Relaxed crystal structures

BaGa2O4 (P63), relaxed in r2SCANh:
{"group": "P6_3", "cell": {"a": 10.697, "c": 8.823}, "sites": [["Ba", "2a", 0, 0, 0], ["Ba", "6c", 0.0176, 0.5079, 0.4809], ["Ga", "2b", "1/3", "2/3", 0.2841], ["Ga", "2b", "1/3", "2/3", 0.7057], ["Ga", "6c", 0.1493, 0.8257, 0.7883], ["Ga", "6c", 0.1519, 0.8227, 0.1731], ["O", "2b", "1/3", "2/3", 0.4952], ["O", "6c", 0.0013, 0.6853, 0.6736], ["O", "6c", 0.007, 0.8323, 0.2711], ["O", "6c", 0.0773, 0.7724, 0.9808], ["O", "6c", 0.1701, 0.6679, 0.2304], ["O", "6c", 0.1751, 0.4956, 0.7632]]}

SrGa2O4 (P63), relaxed in r2SCANh:
{"group": "P6_3", "cell": {"a": 10.476, "c": 8.452}, "sites": [["Sr", "2a", 0, 0, 0], ["Sr", "6c", 0.0233, 0.5121, 0.4895], ["Ga", "2b", "1/3", "2/3", 0.2879], ["Ga", "2b", "1/3", "2/3", 0.7264], ["Ga", "6c", 0.1438, 0.8229, 0.7909], ["Ga", "6c", 0.1464, 0.8182, 0.1746], ["O", "2b", "1/3", "2/3", 0.5075], ["O", "6c", 0.0006, 0.6876, 0.6566], ["O", "6c", 0.0071, 0.8397, 0.28], ["O", "6c", 0.0541, 0.7534, 0.9824], ["O", "6c", 0.1614, 0.6579, 0.2357], ["O", "6c", 0.169, 0.4937, 0.7836]]}

BaIn2O4 (P63), relaxed in r2SCANh:
{"group": "P6_3", "cell": {"a": 11.53, "c": 8.95}, "sites": [["Ba", "2a", 0, 0, 0], ["Ba", "6c", 0.0254, 0.5093, 0.4907], ["In", "2b", "1/3", "2/3", 0.2798], ["In", "2b", "1/3", "2/3", 0.7373], ["In", "6c", 0.1458, 0.8254, 0.7856], ["In", "6c", 0.1495, 0.8196, 0.1778], ["O", "2b", "1/3", "2/3", 0.5088], ["O", "6c", 0.0014, 0.6824, 0.6486], ["O", "6c", 0.0084, 0.8481, 0.28], ["O", "6c", 0.0451, 0.7477, 0.9816], ["O", "6c", 0.1538, 0.649, 0.2319], ["O", "6c", 0.1617, 0.4929, 0.7903]]}

SrIn2O4 (P63), relaxed in r2SCANh:
{"group": "P6_3", "cell": {"a": 11.352, "c": 8.444}, "sites": [["Sr", "2a", 0, 0, 0], ["Sr", "6c", 0.0257, 0.5126, 0.4983], ["In", "2b", "1/3", "2/3", 0.28], ["In", "2b", "1/3", "2/3", 0.7597], ["In", "6c", 0.145, 0.8245, 0.7806], ["In", "6c", 0.1473, 0.8157, 0.1803], ["O", "2b", "1/3", "2/3", 0.5196], ["O", "6c", 0.0005, 0.688, 0.6266], ["O", "6c", 0.0074, 0.8545, 0.2795], ["O", "6c", 0.0326, 0.7289, 0.9785], ["O", "6c", 0.146, 0.6384, 0.2353], ["O", "6c", 0.1551, 0.4915, 0.8048]]}

BaAl2O4 (P63), relaxed in r2SCANh:
{"group": "P6_3", "cell": {"a": 10.436, "c": 8.776}, "sites": [["Ba", "2a", 0, 0, 0], ["Ba", "6c", 0.0074, 0.5008, 0.0121], ["Al", "2b", "1/3", "2/3", 0.2016], ["Al", "2b", "1/3", "2/3", 0.8013], ["Al", "6c", 0.1542, 0.3282, 0.7048], ["Al", "6c", 0.1555, 0.3312, 0.3179], ["O", "2b", "1/3", "2/3", 1.0014], ["O", "6c", -0.003, 0.8196, 0.7348], ["O", "6c", -0.0003, 0.3138, 0.7996], ["O", "6c", 0.1126, 0.3217, 0.5114], ["O", "6c", 0.1819, 0.6846, 0.7444], ["O", "6c", 0.1795, 0.5008, 0.2563]]}

Ga2O3 (C2/m), relaxed in r2SCANh:
{"group": "C2/m", "cell": {"a": 12.22, "b": 3.03, "c": 5.791, "beta": 103.82}, "sites": [["Ga", "4i", 0.0905, 0, 0.7946], ["Ga", "4i", 0.3412, 0, 0.6854], ["O", "4i", 0.1639, 0, 0.1091], ["O", "4i", 0.4963, 0, 0.2564], ["O", "4i", 0.8266, 0, 0.4363]]}

SrIn2O4 (Pnma), relaxed in r2SCANh:
{"group": "Pnma", "cell": {"a": 9.823, "b": 3.264, "c": 11.497}, "sites": [["Sr", "4c", 0.2442, 0.25, 0.1527], ["In", "4c", 0.0693, 0.25, 0.3886], ["In", "4c", 0.0813, 0.25, 0.8939], ["O", "4c", 0.0803, 0.25, 0.5743], ["O", "4c", 0.2934, 0.25, 0.8339], ["O", "4c", 0.3795, 0.25, 0.521], ["O", "4c", 0.4773, 0.25, 0.2828]]}
